Relaxed structures: amorphous Al0.9B0.1O0.33N0.78 on GaN

The learned potential PET-MAD made the insulator by melting and quenching. DFT then relaxed each cell, the stacks only partly.

A periodic stack with two interfaces, and hydrogen caps where the channel is cut (Al63B7Ga120H18N180O24), relaxed in r2SCAN:
412
Lattice="9.5674 5.5237 0 -9.5674 5.5237 0 0 0 47.5787" pbc="T T T"
Ga -6.354 5.504 0.027
Ga 3.162 5.478 0.042
Ga -4.766 8.244 -0.001
Ga -1.6 8.243 0.034
Ga 4.797 8.247 0.027
Ga 1.631 8.261 0.041
Ga -9.534 5.521 0.051
Ga -3.17 5.467 0.075
N -1.579 4.57 0.644
N 4.785 4.565 0.587
N 0.008 7.332 0.629
N 6.389 7.311 0.618
N -6.361 7.353 0.638
N -1.618 10.109 0.6
N 0.042 1.832 0.669
N -4.773 4.563 0.676
N 1.59 4.554 0.655
N -3.185 7.33 0.654
N 3.207 7.323 0.667
N 1.623 10.099 0.683
Ga 0.007 1.848 2.592
Ga 3.185 1.845 2.587
Ga -7.969 4.6 2.61
Ga -4.784 4.597 2.611
Ga -1.585 4.596 2.583
Ga 1.588 4.594 2.588
Ga 4.79 4.602 2.569
Ga 7.964 4.606 2.571
Ga -3.189 7.362 2.606
Ga 0.002 7.356 2.581
Ga 3.193 7.363 2.607
Ga 6.385 7.356 2.565
N 0 0 3.237
N -4.784 2.762 3.237
N -1.595 2.762 3.237
N 1.595 2.762 3.237
N 4.784 2.762 3.237
N -6.378 5.524 3.237
N -3.189 5.524 3.237
N 0 5.524 3.237
N 3.189 5.524 3.237
N 6.378 5.524 3.237
N -1.595 8.286 3.237
N 1.595 8.286 3.237
Ga 0 0 5.194
Ga -4.784 2.762 5.194
Ga -1.595 2.762 5.194
Ga 1.595 2.762 5.194
Ga 4.784 2.762 5.194
Ga -6.378 5.524 5.194
Ga -3.189 5.524 5.194
Ga 0 5.524 5.194
Ga 3.189 5.524 5.194
Ga 6.378 5.524 5.194
Ga -1.595 8.286 5.194
Ga 1.595 8.286 5.194
N -3.189 1.841 5.835
N 0 1.841 5.835
N 3.189 1.841 5.835
N -7.973 4.603 5.835
N -4.784 4.603 5.835
N -1.595 4.603 5.835
N 1.595 4.603 5.835
N 4.784 4.603 5.835
N 7.973 4.603 5.835
N -3.189 7.365 5.835
N 0 7.365 5.835
N 3.189 7.365 5.835
Ga -3.189 1.841 7.791
Ga 0 1.841 7.791
Ga 3.189 1.841 7.791
Ga -7.973 4.603 7.791
Ga -4.784 4.603 7.791
Ga -1.595 4.603 7.791
Ga 1.595 4.603 7.791
Ga 4.784 4.603 7.791
Ga 7.973 4.603 7.791
Ga -3.189 7.365 7.791
Ga 0 7.365 7.791
Ga 3.189 7.365 7.791
N 0 0 8.432
N -4.784 2.762 8.432
N -1.595 2.762 8.432
N 1.595 2.762 8.432
N 4.784 2.762 8.432
N -6.378 5.524 8.432
N -3.189 5.524 8.432
N 0 5.524 8.432
N 3.189 5.524 8.432
N 6.378 5.524 8.432
N -1.595 8.286 8.432
N 1.595 8.286 8.432
Ga 0 0 10.389
Ga -4.784 2.762 10.389
Ga -1.595 2.762 10.389
Ga 1.595 2.762 10.389
Ga 4.784 2.762 10.389
Ga -6.378 5.524 10.389
Ga -3.189 5.524 10.389
Ga 0 5.524 10.389
Ga 3.189 5.524 10.389
Ga 6.378 5.524 10.389
Ga -1.595 8.286 10.389
Ga 1.595 8.286 10.389
N -3.189 1.841 11.029
N 0 1.841 11.029
N 3.189 1.841 11.029
N -7.973 4.603 11.029
N -4.784 4.603 11.029
N -1.595 4.603 11.029
N 1.595 4.603 11.029
N 4.784 4.603 11.029
N 7.973 4.603 11.029
N -3.189 7.365 11.029
N 0 7.365 11.029
N 3.189 7.365 11.029
H -3.189 1.841 12.049
H 0 1.841 12.049
H 3.189 1.841 12.049
H -7.973 4.603 12.049
H -1.595 4.603 12.049
H 4.784 4.603 12.049
H -3.189 7.365 12.049
H 0 7.365 12.049
H 3.189 7.365 12.049
H -3.189 1.841 16.009
H 0 1.841 16.009
H 3.189 1.841 16.009
H -7.973 4.603 16.009
H -1.595 4.603 16.009
H 4.784 4.603 16.009
H -3.189 7.365 16.009
H 0 7.365 16.009
H 3.189 7.365 16.009
N -3.189 1.841 17.029
N 0 1.841 17.029
N 3.189 1.841 17.029
N -7.973 4.603 17.029
N -4.784 4.603 17.029
N -1.595 4.603 17.029
N 1.595 4.603 17.029
N 4.784 4.603 17.029
N 7.973 4.603 17.029
N -3.189 7.365 17.029
N 0 7.365 17.029
N 3.189 7.365 17.029
Ga 0 0 17.669
Ga -4.784 2.762 17.669
Ga -1.595 2.762 17.669
Ga 1.595 2.762 17.669
Ga 4.784 2.762 17.669
Ga -6.378 5.524 17.669
Ga -3.189 5.524 17.669
Ga 0 5.524 17.669
Ga 3.189 5.524 17.669
Ga 6.378 5.524 17.669
Ga -1.595 8.286 17.669
Ga 1.595 8.286 17.669
N 0 0 19.626
N -4.784 2.762 19.626
N -1.595 2.762 19.626
N 1.595 2.762 19.626
N 4.784 2.762 19.626
N -6.378 5.524 19.626
N -3.189 5.524 19.626
N 0 5.524 19.626
N 3.189 5.524 19.626
N 6.378 5.524 19.626
N -1.595 8.286 19.626
N 1.595 8.286 19.626
Ga -3.189 1.841 20.266
Ga 0 1.841 20.266
Ga 3.189 1.841 20.266
Ga -7.973 4.603 20.266
Ga -4.784 4.603 20.266
Ga -1.595 4.603 20.266
Ga 1.595 4.603 20.266
Ga 4.784 4.603 20.266
Ga 7.973 4.603 20.266
Ga -3.189 7.365 20.266
Ga 0 7.365 20.266
Ga 3.189 7.365 20.266
N -3.189 1.841 22.223
N 0 1.841 22.223
N 3.189 1.841 22.223
N -7.973 4.603 22.223
N -4.784 4.603 22.223
N -1.595 4.603 22.223
N 1.595 4.603 22.223
N 4.784 4.603 22.223
N 7.973 4.603 22.223
N -3.189 7.365 22.223
N 0 7.365 22.223
N 3.189 7.365 22.223
Ga 0 0 22.863
Ga -4.784 2.762 22.863
Ga -1.595 2.762 22.863
Ga 1.595 2.762 22.863
Ga 4.784 2.762 22.863
Ga -6.378 5.524 22.863
Ga -3.189 5.524 22.863
Ga 0 5.524 22.863
Ga 3.189 5.524 22.863
Ga 6.378 5.524 22.863
Ga -1.595 8.286 22.863
Ga 1.595 8.286 22.863
N 0 0 24.82
N -4.784 2.762 24.82
N -1.595 2.762 24.82
N 1.595 2.762 24.82
N 4.784 2.762 24.82
N -6.378 5.524 24.82
N -3.189 5.524 24.82
N 0 5.524 24.82
N 3.189 5.524 24.82
N 6.378 5.524 24.82
N -1.595 8.286 24.82
N 1.595 8.286 24.82
Ga 4.783 4.6 25.448
Ga 3.188 7.373 25.44
Ga -0.002 1.848 25.483
Ga 3.187 1.847 25.469
Ga -3.183 1.857 25.468
Ga -4.786 4.618 25.468
Ga -1.595 4.608 25.475
Ga 1.586 4.604 25.46
Ga 7.979 4.61 25.47
Ga -3.188 7.367 25.463
Ga -0.003 7.363 25.457
Ga 1.592 10.125 25.453
N -3.182 1.903 27.433
N 0 1.887 27.445
N 3.175 1.885 27.419
N -1.6 4.636 27.42
N 1.586 4.635 27.424
N 4.773 4.624 27.419
N -4.808 4.669 27.417
N 7.969 4.668 27.439
N -3.195 7.405 27.402
N -0.028 7.375 27.375
N 3.196 7.386 27.38
N 1.572 10.132 27.38
Ga 3.173 5.562 27.946
Ga -4.812 2.825 28.026
Ga -6.447 5.555 28.044
Ga 6.363 5.576 27.995
Ga -1.593 8.328 28.049
Ga 0.029 0.034 28.078
Ga -1.58 2.829 28.124
Ga 1.594 2.805 28.103
Ga 4.787 2.77 28.067
Ga -3.186 5.57 28.08
Ga -0.015 5.56 28.09
Ga 1.564 8.291 28.058
O 6.03 5.756 29.877
N 1.55 8.07 29.899
N -1.537 8.305 29.946
N 4.805 2.836 30.03
N -4.865 2.879 29.957
N 0.001 5.485 30.039
O 3.179 5.526 30.001
N -9.315 5.627 30.015
N -6.56 5.638 29.98
N -3.216 5.612 30.012
N -1.604 2.845 30.108
N 1.612 2.867 30.07
Al -3.282 2.005 30.531
Al -4.84 4.711 30.555
Al 4.755 4.653 30.579
B -7.915 5.343 30.633
Al 0.009 7.291 30.579
Al -3.105 7.449 30.629
Al 3.137 7.515 30.553
Al 3.202 1.925 30.653
Al 0.008 1.97 30.675
Al 1.559 4.664 30.706
Al -1.635 4.775 30.799
Al -0.606 9.671 30.939
N -8.035 5.08 32.017
O -4.881 4.871 32.233
O 6.218 7.269 32.188
N -0.099 8.278 32.178
O 8.015 4.889 32.344
O 2.899 7.245 32.277
N 4.786 4.687 32.436
O 0.255 1.935 32.497
N -1.468 5.455 32.531
N -6.318 7.386 32.51
N -3.037 7.598 32.52
N 1.696 4.682 32.573
Al 6.361 5.691 32.762
Al -6.379 5.302 32.925
Al 4.826 2.797 33.034
Al 1.527 8.363 33.035
Al 0.132 0.224 33.125
Al 1.757 2.864 33.13
B -2.501 6.288 33.211
Al 3.292 5.727 33.258
Al -1.571 8.601 33.281
Al 0.222 5.552 33.524
N 2.691 9.464 34.112
O 6.784 5.857 34.395
N 1.132 7.005 34.373
N -2.777 6.131 34.602
N 0.078 10.675 34.809
N 4.688 2.751 34.878
O -0.36 4.553 34.922
N 2.082 3.082 34.956
Al -2.154 4.464 34.973
O -2.072 8.842 35.014
B 3.389 2.871 35.075
N 4.054 6.445 35.088
Al 2.884 7.889 35.056
Al 7.955 5.074 35.477
Al 5.975 6.966 35.511
Al -7.905 4.573 35.56
Al -3.362 7.557 35.636
N -2.814 3.057 35.81
Al 0.809 3.85 36.095
Al 0.716 7.038 36.281
O -7.117 5.884 36.471
N 1.947 8.479 36.526
O 1.634 5.382 36.636
Al 3.392 5.623 36.714
N 7.183 6.097 36.862
N 0.1 2.558 37.108
Al -1.726 2.409 37.223
N -3.817 7.313 37.435
Al 1.34 1.339 37.599
Al -5.627 6.003 37.581
N -0.51 7.111 37.627
N 4.565 4.534 37.754
Al 2.934 8.532 38.044
Al 6.464 5.004 38.077
N 3.642 6.795 38.2
Al -2.105 7.615 38.348
N -5.543 4.428 38.439
N 3.031 1.864 38.501
Al 4.589 2.823 38.562
B 4.51 5.759 38.609
O -2.279 3.09 38.869
N -8.761 5.811 39.126
Al 0.494 6.785 39.139
N -2.044 9.452 39.131
N 5.571 5.877 39.537
N 1.814 8.118 39.591
O -2.382 6.378 39.684
Al 8.711 5.279 39.88
Al 2.128 1.368 40.003
Al -1.541 4.497 39.966
N 0.129 5.236 40.012
Al -3.139 1.996 40.12
Al -5.083 4.446 40.183
Al 3.353 7.122 40.177
Al 1.461 9.815 40.153
B -3.509 6.756 40.412
N -4.181 8.091 40.412
Al 6.268 4.455 40.631
N 4.745 8.234 40.809
O -6.741 5.326 40.892
O 1.687 2.781 40.977
Al 1.474 4.615 41.03
N 7.588 6.248 40.996
N -4.069 5.645 41.145
N 2.936 5.662 41.113
O 0.038 9.939 41.175
O -1.966 3.462 41.347
Al -1.52 2.042 42.237
Al -4.6 8.032 42.329
O 5.602 4.265 42.386
B 2.865 5.745 42.547
B -3.961 5.618 42.587
Al -6.439 5.439 42.742
Al 4.74 8.128 42.66
Al 0.077 10.786 42.743
Al 1.704 2.694 42.784
N 0.08 1.704 43.133
N 1.908 4.601 43.09
N -6.252 7.325 43.124
N -4.782 4.496 43.25
N -3.487 6.829 43.241
N 3.525 6.838 43.304
O 6.398 7.246 43.305
N -7.914 4.67 43.352
O 8.072 4.797 43.485
Al 6.359 5.367 43.527
Al 0.025 1.782 45.047
Al 1.605 4.637 44.956
Al -3.158 7.152 44.996
Al -6.278 7.301 45.031
Al -4.766 4.55 45.127
Al 3.223 7.229 45.062
Al 1.672 10.08 45.123
Al -3.091 1.889 45.192
Al -1.456 10.072 45.247
Al 0.065 7.315 45.399
N 1.692 2.741 45.54
N 6.479 5.508 45.458
N 0.17 5.565 45.615
N -1.594 8.187 45.611
N 4.808 8.233 45.648
N -1.504 2.552 45.669
N -6.321 5.489 45.683
O -4.705 7.955 45.689
N 1.664 8.249 45.66
N 0.108 10.981 45.726
O -3.391 5.531 45.787
O 3.005 5.571 45.76
Ga 6.341 5.489 47.436
Ga -1.551 2.734 47.514
Ga 1.612 2.738 47.524
Ga 0.004 5.445 47.486

A periodic stack with two interfaces, and hydrogen caps where the channel is cut (Al63B7Ga120H18N180O24), relaxed in r2SCAN:
412
Lattice="9.5674 5.5237 0 -9.5674 5.5237 0 0 0 48.2731" pbc="T T T"
Ga 4.777 2.775 0.005
Ga 0.029 11.004 0.017
Ga -3.193 5.517 0.275
Ga 0.016 5.518 0.332
N -4.777 4.567 0.622
N -1.59 4.571 0.63
N 1.618 4.59 0.627
N 3.2 7.323 0.639
N -3.162 7.375 0.582
N 0.029 7.361 0.631
N -1.57 10.099 0.626
N 1.611 10.089 0.645
N 0.037 1.809 0.651
N 4.787 4.593 0.651
N 6.355 7.347 0.658
N -6.365 7.357 0.65
Ga 0.007 1.832 2.582
Ga -4.804 4.583 2.603
Ga -1.597 4.58 2.649
Ga 1.625 4.592 2.611
Ga 4.785 4.611 2.579
Ga 7.974 4.607 2.566
Ga -6.378 7.363 2.583
Ga -3.184 7.393 2.59
Ga 0.006 7.396 2.599
Ga 3.191 7.358 2.564
Ga 6.367 7.359 2.574
Ga 1.593 10.122 2.58
N 0 0 3.237
N -4.784 2.762 3.237
N -1.595 2.762 3.237
N 1.595 2.762 3.237
N 4.784 2.762 3.237
N -6.378 5.524 3.237
N -3.189 5.524 3.237
N 0 5.524 3.237
N 3.189 5.524 3.237
N 6.378 5.524 3.237
N -1.595 8.286 3.237
N 1.595 8.286 3.237
Ga 0 0 5.194
Ga -4.784 2.762 5.194
Ga -1.595 2.762 5.194
Ga 1.595 2.762 5.194
Ga 4.784 2.762 5.194
Ga -6.378 5.524 5.194
Ga -3.189 5.524 5.194
Ga 0 5.524 5.194
Ga 3.189 5.524 5.194
Ga 6.378 5.524 5.194
Ga -1.595 8.286 5.194
Ga 1.595 8.286 5.194
N -3.189 1.841 5.835
N 0 1.841 5.835
N 3.189 1.841 5.835
N -7.973 4.603 5.835
N -4.784 4.603 5.835
N -1.595 4.603 5.835
N 1.595 4.603 5.835
N 4.784 4.603 5.835
N 7.973 4.603 5.835
N -3.189 7.365 5.835
N 0 7.365 5.835
N 3.189 7.365 5.835
Ga -3.189 1.841 7.792
Ga 0 1.841 7.792
Ga 3.189 1.841 7.792
Ga -7.973 4.603 7.792
Ga -4.784 4.603 7.792
Ga -1.595 4.603 7.792
Ga 1.595 4.603 7.792
Ga 4.784 4.603 7.792
Ga 7.973 4.603 7.792
Ga -3.189 7.365 7.792
Ga 0 7.365 7.792
Ga 3.189 7.365 7.792
N 0 0 8.432
N -4.784 2.762 8.432
N -1.595 2.762 8.432
N 1.595 2.762 8.432
N 4.784 2.762 8.432
N -6.378 5.524 8.432
N -3.189 5.524 8.432
N 0 5.524 8.432
N 3.189 5.524 8.432
N 6.378 5.524 8.432
N -1.595 8.286 8.432
N 1.595 8.286 8.432
Ga 0 0 10.389
Ga -4.784 2.762 10.389
Ga -1.595 2.762 10.389
Ga 1.595 2.762 10.389
Ga 4.784 2.762 10.389
Ga -6.378 5.524 10.389
Ga -3.189 5.524 10.389
Ga 0 5.524 10.389
Ga 3.189 5.524 10.389
Ga 6.378 5.524 10.389
Ga -1.595 8.286 10.389
Ga 1.595 8.286 10.389
N -3.189 1.841 11.029
N 0 1.841 11.029
N 3.189 1.841 11.029
N -7.973 4.603 11.029
N -4.784 4.603 11.029
N -1.595 4.603 11.029
N 1.595 4.603 11.029
N 4.784 4.603 11.029
N 7.973 4.603 11.029
N -3.189 7.365 11.029
N 0 7.365 11.029
N 3.189 7.365 11.029
H -3.189 1.841 12.049
H 0 1.841 12.049
H 3.189 1.841 12.049
H -7.973 4.603 12.049
H -1.595 4.603 12.049
H 4.784 4.603 12.049
H -3.189 7.365 12.049
H 0 7.365 12.049
H 3.189 7.365 12.049
H -3.189 1.841 16.009
H 0 1.841 16.009
H 3.189 1.841 16.009
H -7.973 4.603 16.009
H -1.595 4.603 16.009
H 4.784 4.603 16.009
H -3.189 7.365 16.009
H 0 7.365 16.009
H 3.189 7.365 16.009
N -3.189 1.841 17.029
N 0 1.841 17.029
N 3.189 1.841 17.029
N -7.973 4.603 17.029
N -4.784 4.603 17.029
N -1.595 4.603 17.029
N 1.595 4.603 17.029
N 4.784 4.603 17.029
N 7.973 4.603 17.029
N -3.189 7.365 17.029
N 0 7.365 17.029
N 3.189 7.365 17.029
Ga 0 0 17.669
Ga -4.784 2.762 17.669
Ga -1.595 2.762 17.669
Ga 1.595 2.762 17.669
Ga 4.784 2.762 17.669
Ga -6.378 5.524 17.669
Ga -3.189 5.524 17.669
Ga 0 5.524 17.669
Ga 3.189 5.524 17.669
Ga 6.378 5.524 17.669
Ga -1.595 8.286 17.669
Ga 1.595 8.286 17.669
N 0 0 19.626
N -4.784 2.762 19.626
N -1.595 2.762 19.626
N 1.595 2.762 19.626
N 4.784 2.762 19.626
N -6.378 5.524 19.626
N -3.189 5.524 19.626
N 0 5.524 19.626
N 3.189 5.524 19.626
N 6.378 5.524 19.626
N -1.595 8.286 19.626
N 1.595 8.286 19.626
Ga -3.189 1.841 20.266
Ga 0 1.841 20.266
Ga 3.189 1.841 20.266
Ga -7.973 4.603 20.266
Ga -4.784 4.603 20.266
Ga -1.595 4.603 20.266
Ga 1.595 4.603 20.266
Ga 4.784 4.603 20.266
Ga 7.973 4.603 20.266
Ga -3.189 7.365 20.266
Ga 0 7.365 20.266
Ga 3.189 7.365 20.266
N -3.189 1.841 22.223
N 0 1.841 22.223
N 3.189 1.841 22.223
N -7.973 4.603 22.223
N -4.784 4.603 22.223
N -1.595 4.603 22.223
N 1.595 4.603 22.223
N 4.784 4.603 22.223
N 7.973 4.603 22.223
N -3.189 7.365 22.223
N 0 7.365 22.223
N 3.189 7.365 22.223
Ga 0 0 22.863
Ga -4.784 2.762 22.863
Ga -1.595 2.762 22.863
Ga 1.595 2.762 22.863
Ga 4.784 2.762 22.863
Ga -6.378 5.524 22.863
Ga -3.189 5.524 22.863
Ga 0 5.524 22.863
Ga 3.189 5.524 22.863
Ga 6.378 5.524 22.863
Ga -1.595 8.286 22.863
Ga 1.595 8.286 22.863
N 0 0 24.82
N -4.784 2.762 24.82
N -1.595 2.762 24.82
N 1.595 2.762 24.82
N 4.784 2.762 24.82
N -6.378 5.524 24.82
N -3.189 5.524 24.82
N 0 5.524 24.82
N 3.189 5.524 24.82
N 6.378 5.524 24.82
N -1.595 8.286 24.82
N 1.595 8.286 24.82
Ga 3.188 1.844 25.448
Ga 7.973 4.621 25.449
Ga -3.197 7.362 25.439
Ga -3.204 1.849 25.514
Ga -0.005 1.842 25.455
Ga -4.781 4.601 25.476
Ga -1.606 4.605 25.492
Ga 1.59 4.604 25.459
Ga 4.785 4.608 25.491
Ga 0.014 7.362 25.457
Ga 3.195 7.368 25.488
Ga 1.597 10.123 25.48
N -0.021 1.842 27.367
N 3.19 1.867 27.376
N -4.783 4.623 27.399
N -1.649 4.643 27.445
N 1.563 4.617 27.401
N 7.97 4.631 27.394
N 3.18 7.343 27.44
N -3.19 7.407 27.391
N 0.012 7.371 27.433
N 1.607 10.103 27.432
N 4.769 4.613 27.481
N 6.305 7.391 27.47
Ga -1.58 8.313 27.866
Ga 1.562 2.756 28.013
Ga -6.356 5.529 28.035
Ga 3.155 5.523 28.047
Ga -4.798 8.27 28.037
Ga 0.009 0.021 28.051
Ga -1.644 2.773 28.104
Ga -0.033 5.514 28.07
Ga -3.263 5.563 28.111
Ga 1.631 8.269 28.12
Ga -4.847 2.809 28.229
Ga 6.37 5.572 28.154
O -6.378 5.875 29.835
N -1.481 2.675 29.942
N 1.595 2.769 29.938
N -5.307 3.173 29.991
O 2.892 5.321 29.99
N 6.639 5.391 30.039
N -9.47 5.486 29.985
N -0.084 5.515 30.044
N -3.405 5.961 30.004
O -1.54 8.263 30.021
N 1.603 8.122 30.109
N -4.702 8.28 30.098
Al -3.114 9.217 30.386
Al -0.061 3.611 30.528
Al 3.149 3.617 30.543
Al -7.9 6.453 30.482
Al -1.564 0.979 30.585
Al -1.672 6.368 30.554
Al 0.098 9.243 30.619
Al 1.531 6.316 30.712
B -4.375 6.869 30.661
B 2.989 8.68 30.681
Al -4.834 4.475 31.29
N -6.531 3.813 31.947
N -4.723 6.498 32.057
O 2.942 3.445 32.308
O -1.779 6.682 32.277
N -0.092 3.481 32.394
O -3.275 4.277 32.364
N -7.8 6.404 32.355
N -0.126 9.384 32.444
N -1.512 1.194 32.488
O 1.583 5.969 32.496
Al -7.893 4.569 32.845
Al 0.252 1.725 32.945
Al -1.993 3.146 32.892
Al -6.21 7.266 32.86
Al 1.451 4.233 33.001
Al -3.214 5.939 33.115
Al 8.028 4.999 33.15
Al -1.106 7.983 33.29
N -2.588 9.053 33.675
Al 1.429 6.3 34.3
O -0.208 6.994 34.477
O -6.013 7.569 34.631
N -2.304 3.183 34.742
N 1.605 9.948 34.707
N 0.4 1.596 34.807
N 1.536 4.47 34.845
Al -1.467 1.669 35.047
B 6.888 4.238 34.961
N 7.92 5.348 35.029
N -2.987 6.276 34.975
B 2.073 8.741 34.972
N 2.485 7.492 35.142
Al 1.901 2.606 35.337
Al -4.299 7.616 35.46
Al -9.306 5.375 35.558
Al -2.55 4.569 35.919
N 5.875 3.874 35.981
Al -1.19 6.765 35.984
Al 0.905 4.51 36.718
N -0.865 5.091 36.844
Al 2.9 7.237 36.918
N -1.075 8.231 36.985
O -4.816 7.139 37.095
N 1.798 2.773 37.179
Al 5.37 5.433 37.158
N 4.684 7.092 37.209
N -9.303 5.437 37.345
N -3.411 4.61 37.597
N 2.032 5.713 37.581
Al -2.565 9.025 37.556
O 6.991 5.259 37.855
N 2.012 8.617 37.857
Al 3.519 2.621 37.961
Al 0.205 9.137 37.971
Al -3.93 2.853 38.14
Al 1.363 1.142 38.233
B 3.046 5.108 38.151
Al -4.885 5.646 38.199
N 4.165 4.39 38.439
Al -1.32 0.763 38.534
Al -1.684 4.875 38.616
B 3.002 9.069 38.581
N -2.476 2.183 39.013
N -6.392 6.645 39.008
N -5.399 3.952 39.111
O -3.201 8.717 39.223
N 0.141 0.983 39.62
O -0.412 9.07 39.608
O -0.359 4.082 39.884
N -1.941 6.257 39.956
Al -1.758 8.109 40.129
Al 5.161 4.244 40.193
Al -0.053 2.445 40.707
Al -2.942 1.826 40.795
Al -6.217 7.209 40.835
Al -5.406 4.117 40.985
Al -8.577 5.476 40.986
Al -0.765 5.312 41.132
N 4.059 3.3 41.247
N 5.932 5.586 41.329
O 2.369 9.648 41.44
N -4.95 5.887 41.525
Al -3.121 6.357 41.499
N 1.602 1.663 41.573
N -4.344 2.822 41.7
N -1.464 2.28 41.838
O -2.581 8.159 41.817
O 0.522 6.136 41.92
O -0.158 10.331 42.054
O -2.164 5.025 42.24
Al 6.476 4.273 42.662
Al 4.943 6.709 42.829
Al -3.113 3.627 43.015
Al 3.733 3.55 43.026
Al 2.196 8.752 43.02
Al 1.55 5.842 43.238
Al -1.508 1.2 43.273
Al 1.581 2.244 43.283
B -0.383 9.826 43.278
Al -5.314 5.807 43.37
N 1.985 4.08 43.62
N 3.016 7.097 43.556
N 5.021 4.575 43.807
N 7.928 4.82 43.824
N -3.157 1.86 43.915
N -6.217 7.333 43.918
N 0.572 8.999 44.007
O 0.12 1.599 44.108
O -6.585 4.438 44.128
N -3.986 4.865 44.205
O 0.709 5.991 44.997
Al -5.134 4.311 45.44
Al 1.776 4.5 45.425
Al 0.202 7.713 45.377
Al 3.173 7.204 45.522
Al 1.672 10.021 45.498
Al 4.852 4.56 45.621
Al -1.714 10.019 45.634
Al -6.326 7.341 45.74
Al 6.395 7.321 45.711
Al 0.009 1.829 45.84
N 3.237 5.438 46.237
N 1.589 2.776 46.307
N 6.373 5.423 46.346
O -9.418 5.499 46.315
N 4.727 8.155 46.258
N 1.782 8.286 46.295
N -1.281 8.363 46.263
N -1.583 2.44 46.404
O 4.549 2.891 46.42
N -6.383 5.54 46.359
Ga -1.534 8.275 48.089
Ga -1.601 2.673 48.214
Ga 1.608 2.747 48.232
Ga -6.387 5.511 48.237
Ga 3.225 5.511 48.163
Ga 6.394 5.503 48.242
Ga 4.77 8.225 48.177
Ga 1.656 8.262 48.178
